Relaxed surfaces of ScZr4N5 (I4/m)

Miller indices refer to the conventional cell with roughly a = 7.3 Å, c = 4.6 Å. A slab's termination, or an adsorbate's site, needn't be the most stable one. Unless it was free, the lattice is the bulk crystal's, which may come from another functional.

A (001) slab (20 N, 4 Sc and 16 Zr atoms), relaxed in r2SCAN:
40
Lattice="7.2185 0 0 0 7.2185 0 0 0 21.8569" pbc="T T F"
N 5.05 0.719 7.493
N 0.719 2.168 7.493
N 3.609 3.609 7.467
N 6.499 5.05 7.493
N 2.168 6.499 7.493
Sc 0 0 7.595
Zr 2.867 1.446 7.615
Zr 5.773 2.867 7.615
Zr 1.446 4.351 7.615
Zr 4.351 5.773 7.615
N 0 0 9.722
N 2.898 1.469 9.689
N 5.749 2.898 9.689
N 1.469 4.32 9.689
N 4.32 5.749 9.689
Sc 3.609 3.609 9.829
Zr 5.064 0.721 9.861
Zr 0.721 2.154 9.861
Zr 6.497 5.064 9.861
Zr 2.154 6.497 9.861
Sc 0 0 12.028
Zr 2.888 1.455 11.996
Zr 5.763 2.888 11.996
Zr 1.455 4.33 11.996
Zr 4.33 5.763 11.996
N 3.609 3.609 12.135
N 5.078 0.711 12.168
N 0.711 2.14 12.168
N 6.507 5.078 12.168
N 2.14 6.507 12.168
Zr 5.055 0.742 14.242
Zr 0.742 2.163 14.242
Zr 6.476 5.055 14.242
Zr 2.163 6.476 14.242
Sc 3.609 3.609 14.262
N 0 0 14.39
N 2.89 1.441 14.364
N 5.777 2.89 14.364
N 1.441 4.329 14.364
N 4.329 5.777 14.364

A (001) slab with F added as an adsorbate (1 F, 20 N, 4 Sc and 16 Zr atoms), relaxed in r2SCAN with the first 20 atoms held:
41
Lattice="7.2185 0 0 0 7.2185 0 0 0 21.8569" pbc="T T F"
N 5.05 0.719 6.243
N 0.719 2.168 6.243
N 3.609 3.609 6.217
N 6.499 5.05 6.243
N 2.168 6.499 6.243
Sc 0 0 6.345
Zr 2.867 1.446 6.365
Zr 5.773 2.867 6.365
Zr 1.446 4.351 6.365
Zr 4.351 5.773 6.365
N 2.898 1.469 8.439
N 5.749 2.898 8.439
N 1.469 4.32 8.439
N 4.32 5.749 8.439
N 0 0 8.472
Zr 5.064 0.721 8.611
Zr 0.721 2.154 8.611
Sc 3.609 3.609 8.579
Zr 6.497 5.064 8.611
Zr 2.154 6.497 8.611
Zr 4.328 5.757 10.748
Sc 0.014 0.028 10.796
Zr 2.858 1.469 10.754
Zr 5.791 2.876 10.756
Zr 1.446 4.313 10.756
N 5.073 0.708 10.91
N 0.712 2.147 10.929
N 3.611 3.607 10.872
N 6.508 5.081 10.907
N 2.139 6.507 10.911
Zr 5.056 0.742 12.991
Sc 3.61 3.607 13.017
Zr 6.476 5.054 12.989
Zr 2.162 6.479 12.992
N 2.904 1.438 13.066
N 5.76 2.894 13.063
N 1.443 4.341 13.06
N 4.325 5.777 13.096
N 7.213 7.199 13.086
Zr 0.741 2.168 13.257
F 0.717 2.17 15.222

A (001) slab with F added as an adsorbate (1 F, 20 N, 4 Sc and 16 Zr atoms), relaxed in r2SCAN with the first 20 atoms held:
41
Lattice="7.2185 0 0 0 7.2185 0 0 0 21.8569" pbc="T T F"
N 5.05 0.719 6.243
N 0.719 2.168 6.243
N 3.609 3.609 6.217
N 6.499 5.05 6.243
N 2.168 6.499 6.243
Sc 0 0 6.345
Zr 2.867 1.446 6.365
Zr 5.773 2.867 6.365
Zr 1.446 4.351 6.365
Zr 4.351 5.773 6.365
N 2.898 1.469 8.439
N 5.749 2.898 8.439
N 1.469 4.32 8.439
N 4.32 5.749 8.439
N 0 0 8.472
Zr 5.064 0.721 8.611
Zr 0.721 2.154 8.611
Sc 3.609 3.609 8.579
Zr 6.497 5.064 8.611
Zr 2.154 6.497 8.611
Sc 0 0 10.782
Zr 2.899 1.48 10.76
Zr 5.738 2.899 10.76
Zr 1.48 4.32 10.76
Zr 4.32 5.738 10.76
N 5.079 0.708 10.909
N 0.708 2.139 10.909
N 3.609 3.609 10.861
N 6.511 5.079 10.909
N 2.139 6.511 10.909
Zr 5.052 0.743 12.994
Zr 0.743 2.166 12.994
Zr 6.475 5.052 12.994
Zr 2.166 6.475 12.994
N 0 0 13.115
N 2.887 1.417 13.065
N 5.802 2.887 13.065
N 1.417 4.332 13.065
N 4.332 5.802 13.065
Sc 3.609 3.609 13.34
F 3.609 3.609 15.227

A (310) slab (20 N, 4 Sc and 16 Zr atoms), relaxed in r2SCAN:
40
Lattice="4.5713 0 0 2.2856 11.4134 0 0 0 21.8911" pbc="T T F"
N 4.571 0.006 7.488
N 2.286 2.291 7.539
N 4.571 4.558 7.515
N 2.286 6.84 7.48
N 4.571 9.14 7.51
Zr 2.286 0.008 7.63
Sc 4.571 2.288 7.597
Zr 2.286 4.555 7.644
Zr 4.572 6.855 7.637
Zr 2.286 9.126 7.638
N 4.571 2.285 9.71
N 4.571 6.877 9.711
N 2.286 9.144 9.714
N 4.571 11.379 9.719
Zr 4.571 0.024 9.837
N 2.286 4.56 9.758
Zr 2.286 2.275 9.873
Zr 4.571 4.547 9.866
Zr 2.286 6.851 9.88
Sc 4.571 9.136 9.87
Zr 2.285 0.008 12.018
Sc 2.286 4.56 12.021
Zr 4.571 6.845 12.011
Zr 2.286 9.149 12.025
Zr 4.571 2.259 12.054
N 4.571 9.136 12.133
N 2.286 2.317 12.172
N 4.571 4.552 12.177
N 2.286 6.819 12.181
N 2.286 11.411 12.181
Zr 4.571 9.141 14.247
Zr 2.286 2.274 14.262
Zr 4.571 4.57 14.253
Zr 2.285 6.841 14.254
Sc 2.286 11.408 14.294
N 4.571 2.276 14.403
N 2.286 4.556 14.382
N 4.571 6.856 14.411
N 2.286 9.138 14.376
N 4.571 11.405 14.352

A (310) slab with F added as an adsorbate (1 F, 40 N, 8 Sc and 32 Zr atoms), relaxed in r2SCAN with the first 40 atoms held:
81
Lattice="9.1426 0 0 2.2856 11.4134 0 0 0 21.8911" pbc="T T F"
N 4.571 0.006 6.238
N 9.143 0.006 6.238
N 2.286 6.84 6.23
N 6.857 6.84 6.23
N 2.286 2.291 6.289
Sc 4.571 2.288 6.347
N 6.857 2.291 6.289
Sc 9.142 2.288 6.347
N 4.571 4.558 6.265
N 9.143 4.558 6.265
N 4.571 9.14 6.26
N 9.142 9.14 6.26
Zr 2.286 0.008 6.38
Zr 6.857 0.008 6.38
Zr 2.286 4.555 6.394
Zr 6.857 4.555 6.394
Zr 4.572 6.855 6.387
Zr 9.143 6.855 6.387
Zr 2.286 9.126 6.388
Zr 6.857 9.126 6.388
N 4.571 2.285 8.46
N 9.143 2.285 8.46
N 2.286 4.56 8.508
N 6.857 4.56 8.508
N 4.571 6.877 8.461
N 9.143 6.877 8.461
N 2.286 9.144 8.464
N 6.857 9.144 8.464
N 4.571 11.379 8.469
N 9.142 11.379 8.469
Zr 4.571 0.024 8.587
Zr 9.142 0.024 8.587
Zr 2.286 2.275 8.623
Zr 6.857 2.275 8.623
Zr 4.571 4.547 8.616
Zr 9.142 4.547 8.616
Zr 2.286 6.851 8.63
Zr 6.857 6.851 8.63
Sc 4.571 9.136 8.62
Sc 9.143 9.136 8.62
Zr 2.286 0.001 10.767
Zr 4.574 2.252 10.797
Zr 9.139 2.251 10.794
Sc 2.282 4.562 10.768
Sc 6.861 4.561 10.766
Zr 4.571 6.848 10.763
Zr 9.143 6.874 10.766
Zr 2.252 9.149 10.772
Zr 6.89 9.15 10.772
Zr 9.142 11.39 10.782
N 2.285 2.312 10.917
N 6.857 2.305 10.925
N 4.572 4.551 10.916
N 9.142 4.558 10.927
N 2.284 6.822 10.929
N 6.859 6.822 10.93
N 4.571 9.133 10.889
N 9.143 9.13 10.918
N 2.285 11.409 10.93
N 6.857 11.409 10.929
Sc 0.003 0 13.044
Sc 4.568 0 13.044
Zr 2.287 2.27 13.005
Zr 6.856 2.27 13.009
Zr 4.571 4.565 12.997
Zr 9.143 4.561 12.999
Zr 2.288 6.837 13.002
Zr 6.854 6.837 13.002
Zr 4.571 9.142 12.996
N 6.856 0.005 13.067
N 2.283 4.555 13.119
N 6.859 4.557 13.12
N 9.143 6.846 13.106
N 2.295 9.135 13.081
N 6.847 9.135 13.081
N 4.571 11.4 13.099
N 4.571 2.275 13.151
N 9.141 2.274 13.15
N 4.571 6.858 13.156
Zr 9.143 9.151 13.282
F 9.143 9.131 15.251

A (310) slab with F added as an adsorbate (1 F, 40 N, 8 Sc and 32 Zr atoms), relaxed in r2SCAN with the first 40 atoms held:
81
Lattice="9.1426 0 0 2.2856 11.4134 0 0 0 21.8911" pbc="T T F"
N 4.571 0.006 6.238
N 9.143 0.006 6.238
N 2.286 6.84 6.23
N 6.857 6.84 6.23
N 2.286 2.291 6.289
Sc 4.571 2.288 6.347
N 6.857 2.291 6.289
Sc 9.142 2.288 6.347
N 4.571 4.558 6.265
N 9.143 4.558 6.265
N 4.571 9.14 6.26
N 9.142 9.14 6.26
Zr 2.286 0.008 6.38
Zr 6.857 0.008 6.38
Zr 2.286 4.555 6.394
Zr 6.857 4.555 6.394
Zr 4.572 6.855 6.387
Zr 9.143 6.855 6.387
Zr 2.286 9.126 6.388
Zr 6.857 9.126 6.388
N 4.571 2.285 8.46
N 9.143 2.285 8.46
N 2.286 4.56 8.508
N 6.857 4.56 8.508
N 4.571 6.877 8.461
N 9.143 6.877 8.461
N 2.286 9.144 8.464
N 6.857 9.144 8.464
N 4.571 11.379 8.469
N 9.142 11.379 8.469
Zr 4.571 0.024 8.587
Zr 9.142 0.024 8.587
Zr 2.286 2.275 8.623
Zr 6.857 2.275 8.623
Zr 4.571 4.547 8.616
Zr 9.142 4.547 8.616
Zr 2.286 6.851 8.63
Zr 6.857 6.851 8.63
Sc 4.571 9.136 8.62
Sc 9.143 9.136 8.62
Zr 2.257 0.006 10.782
Zr 6.885 0.007 10.782
Zr 9.143 2.225 10.81
Zr 4.571 2.251 10.796
Sc 2.281 4.552 10.77
Sc 6.861 4.554 10.77
Zr 4.569 6.846 10.76
Zr 9.145 6.848 10.758
Zr 2.286 9.181 10.785
Zr 6.857 9.158 10.771
N 0 -0.001 10.929
N 4.572 0 10.918
N 2.284 2.31 10.931
N 6.858 2.31 10.93
N 4.571 4.55 10.918
N 9.143 4.548 10.923
N 2.285 6.824 10.926
N 6.857 6.822 10.924
N 4.571 9.136 10.882
N 9.144 9.137 10.884
Zr 2.288 2.269 13.017
Zr 6.854 2.269 13.016
Zr 4.572 4.565 12.997
Zr 9.141 4.564 12.999
Zr 2.286 6.839 13
Zr 6.855 6.839 12.997
Zr 4.572 9.149 13.003
Zr 9.142 9.149 13.004
Sc 6.857 11.411 13.042
N 4.571 2.273 13.145
N 9.141 2.303 13.114
N 2.284 4.553 13.118
N 6.859 4.557 13.118
N 9.145 6.861 13.149
N 2.286 9.112 13.083
N 6.857 9.14 13.115
N 4.592 11.403 13.069
N 9.122 11.405 13.069
N 4.57 6.857 13.151
Sc 2.286 11.411 13.366
F 2.287 11.391 15.264
